Relaxed surfaces of PtSb2 (Pa-3)

Miller indices refer to the conventional cell with roughly a = 6.5 Å. A slab's termination, or an adsorbate's site, needn't be the most stable one. Unless it was free, the lattice is the bulk crystal's, which may come from another functional.

A (100) slab with Sb8 beyond the crystal's formula (6 Pt and 20 Sb atoms), relaxed in r2SCAN+rVV10:
26
Lattice="6.4781 0 0 0 6.4781 0 0 0 27.2361" pbc="T T F"
Sb 3.291 3.168 7.082
Sb 6.426 6.407 7.082
Sb 6.041 2.758 7.731
Sb 3.676 5.998 7.731
Sb 2.428 2.39 9.662
Sb 0.811 5.629 9.662
Pt 0.002 3.231 10.382
Pt 3.237 6.47 10.382
Sb 5.646 0.826 11.168
Sb 4.071 4.065 11.168
Sb 2.427 0.809 12.827
Sb 0.812 4.048 12.827
Pt 0 0 13.618
Pt 3.239 3.239 13.618
Sb 5.666 2.43 14.409
Sb 4.051 5.669 14.409
Sb 2.407 2.413 16.069
Sb 0.832 5.652 16.069
Pt 3.241 0.008 16.854
Pt 6.476 3.247 16.854
Sb 5.667 0.849 17.575
Sb 4.05 4.088 17.575
Sb 2.802 0.481 19.505
Sb 0.437 3.72 19.505
Sb 0.052 0.071 20.154
Sb 3.187 3.31 20.154

A (100) slab (8 Pt and 16 Sb atoms), relaxed in r2SCAN+rVV10:
24
Lattice="6.4781 0 0 0 6.4781 0 0 0 25.6132" pbc="T T F"
Sb 2.301 2.122 7.255
Sb 0.938 5.361 7.255
Pt 0.038 3.092 8.213
Pt 3.201 6.331 8.213
Sb 5.672 0.655 8.667
Sb 4.045 3.894 8.667
Sb 2.396 1.044 10.405
Sb 0.844 4.283 10.405
Pt 6.462 0.18 11.198
Pt 3.255 3.419 11.198
Sb 5.682 2.622 11.965
Sb 4.035 5.861 11.965
Sb 2.443 2.622 13.649
Sb 0.796 5.861 13.649
Pt 3.223 0.18 14.415
Pt 0.016 3.419 14.415
Sb 5.635 1.044 15.208
Sb 4.083 4.283 15.208
Sb 2.433 0.655 16.947
Sb 0.806 3.894 16.947
Pt 3.277 3.092 17.4
Pt 6.44 6.331 17.4
Sb 5.54 2.122 18.358
Sb 4.177 5.361 18.358

A (100) slab with Sb4 beyond the crystal's formula (12 Pt and 28 Sb atoms), relaxed in r2SCAN+rVV10:
40
Lattice="6.4781 0 0 0 12.9561 0 0 0 25.6201" pbc="T T F"
Sb 0.58 7.819 7.299
Sb 3.462 8.205 7.323
Sb 1.082 4.172 8.747
Sb 0.955 10.477 8.676
Sb 4.301 12.017 8.749
Sb 4.229 5.711 8.755
Pt 0.113 6.527 9.634
Pt 3.317 9.675 9.604
Pt 3.361 3.294 9.728
Pt 0.104 12.93 9.694
Sb 2.579 0.803 10.241
Sb 5.84 2.467 10.275
Sb 2.552 7.238 10.414
Sb 5.769 8.963 10.361
Sb 2.394 4.065 12.048
Sb 5.688 5.668 12.033
Sb 2.426 10.52 11.988
Sb 5.615 12.134 11.994
Pt 3.201 0.011 12.749
Pt 0 3.239 12.81
Pt 0 9.717 12.81
Pt 3.277 6.467 12.871
Sb 0.79 0.81 13.587
Sb 4.084 2.413 13.572
Sb 0.863 7.3 13.626
Sb 4.053 8.914 13.633
Sb 3.926 12.196 15.206
Sb 0.638 4.011 15.345
Sb 0.709 10.471 15.259
Sb 3.899 5.675 15.379
Pt 3.117 3.184 15.892
Pt 6.375 6.504 15.926
Pt 3.161 9.759 16.016
Pt 6.365 12.907 15.986
Sb 2.249 0.767 16.866
Sb 5.396 2.306 16.873
Sb 2.177 7.417 16.871
Sb 5.523 8.957 16.944
Sb 3.016 11.229 18.297
Sb 5.898 11.615 18.321

A (100) slab with Sb6 beyond the crystal's formula (12 Pt and 30 Sb atoms), relaxed in r2SCAN+rVV10:
42
Lattice="6.4781 0 0 0 12.9561 0 0 0 25.6201" pbc="T T F"
Sb 0.402 1.445 7.235
Sb 3.316 1.783 7.272
Sb 1.657 8.026 7.725
Sb 4.171 5.63 8.607
Sb 0.856 4.014 8.668
Sb 0.782 10.639 8.688
Sb 4.015 12.198 8.673
Pt 0.083 6.562 9.526
Pt 6.41 0.112 9.56
Pt 3.231 3.227 9.569
Pt 3.111 9.658 9.586
Sb 5.635 8.97 10.298
Sb 2.393 0.796 10.368
Sb 5.669 2.533 10.373
Sb 2.578 7.157 10.384
Sb 2.436 4.05 12.006
Sb 5.694 5.683 11.96
Sb 2.402 10.516 11.993
Sb 5.641 12.157 11.987
Pt 3.196 0 12.776
Pt 0 3.239 12.81
Pt 3.282 6.478 12.844
Pt 0 9.717 12.81
Sb 4.043 2.428 13.614
Sb 0.837 7.277 13.633
Sb 4.076 8.918 13.627
Sb 0.784 0.795 13.66
Sb 0.809 3.945 15.247
Sb 3.9 12.277 15.237
Sb 4.085 5.682 15.252
Sb 0.843 10.464 15.322
Pt 3.367 9.776 16.034
Pt 3.247 3.251 16.051
Pt 0.069 6.366 16.06
Pt 6.395 12.873 16.094
Sb 2.463 7.236 16.947
Sb 5.696 8.795 16.932
Sb 2.307 0.848 17.013
Sb 5.622 2.464 16.952
Sb 4.821 11.408 17.895
Sb 3.163 4.696 18.348
Sb 6.076 5.033 18.385

A (100) slab with Sb4 beyond the crystal's formula (8 Pt and 20 Sb atoms), relaxed in r2SCAN+rVV10:
28
Lattice="6.4781 0 0 0 6.4781 0 0 0 28.8591" pbc="T T F"
Sb 5.024 0.308 7.229
Sb 4.694 3.547 7.229
Sb 2.487 0.894 8.663
Sb 0.752 4.133 8.663
Pt 6.412 0.04 9.523
Pt 3.305 3.279 9.523
Sb 5.727 2.502 10.383
Sb 3.991 5.741 10.383
Sb 2.419 2.528 11.979
Sb 0.82 5.767 11.979
Pt 3.247 0.106 12.826
Pt 6.47 3.345 12.826
Sb 5.681 0.912 13.614
Sb 4.036 4.151 13.614
Sb 2.442 0.912 15.246
Sb 0.797 4.151 15.246
Pt 0.008 0.106 16.033
Pt 3.231 3.345 16.033
Sb 5.658 2.528 16.88
Sb 4.059 5.767 16.88
Sb 2.487 2.502 18.476
Sb 0.752 5.741 18.476
Pt 3.173 0.04 19.336
Pt 0.066 3.279 19.336
Sb 5.726 0.894 20.196
Sb 3.991 4.133 20.196
Sb 1.785 0.308 21.63
Sb 1.454 3.547 21.63

A (100) slab with Sb2 beyond the crystal's formula (12 Pt and 26 Sb atoms), relaxed in r2SCAN+rVV10:
38
Lattice="9.1614 0 0 0 9.1614 0 0 0 25.6201" pbc="T T F"
Sb 6.933 0.147 7.821
Sb 8.298 6.895 8.728
Sb 3.762 2.441 8.777
Sb 7.032 3.688 8.771
Sb 2.418 8.31 8.766
Pt 0.04 0.09 9.636
Pt 4.794 0.118 9.612
Pt 0.122 4.648 9.802
Pt 4.76 4.633 9.804
Sb 2.437 5.835 10.204
Sb 1.308 2.343 10.259
Sb 5.911 6.944 10.266
Sb 6.998 1.413 10.441
Sb 3.453 0.004 11.945
Sb 9.156 8.02 11.981
Sb 4.546 3.375 12.084
Sb 7.966 4.57 12.088
Pt 2.306 6.868 12.678
Pt 2.262 2.258 12.799
Pt 6.899 6.903 12.821
Pt 6.856 2.294 12.942
Sb 1.196 4.591 13.532
Sb 4.615 5.787 13.536
Sb 0.006 1.141 13.64
Sb 5.708 9.157 13.675
Sb 2.163 7.748 15.179
Sb 3.25 2.218 15.354
Sb 6.724 3.326 15.417
Sb 7.853 6.818 15.361
Pt 4.402 4.528 15.817
Pt 9.04 4.514 15.818
Pt 4.368 9.044 16.008
Pt 9.122 9.072 15.984
Sb 2.129 5.474 16.849
Sb 5.4 6.721 16.843
Sb 6.743 0.851 16.854
Sb 0.863 2.266 16.892
Sb 2.229 9.014 17.799
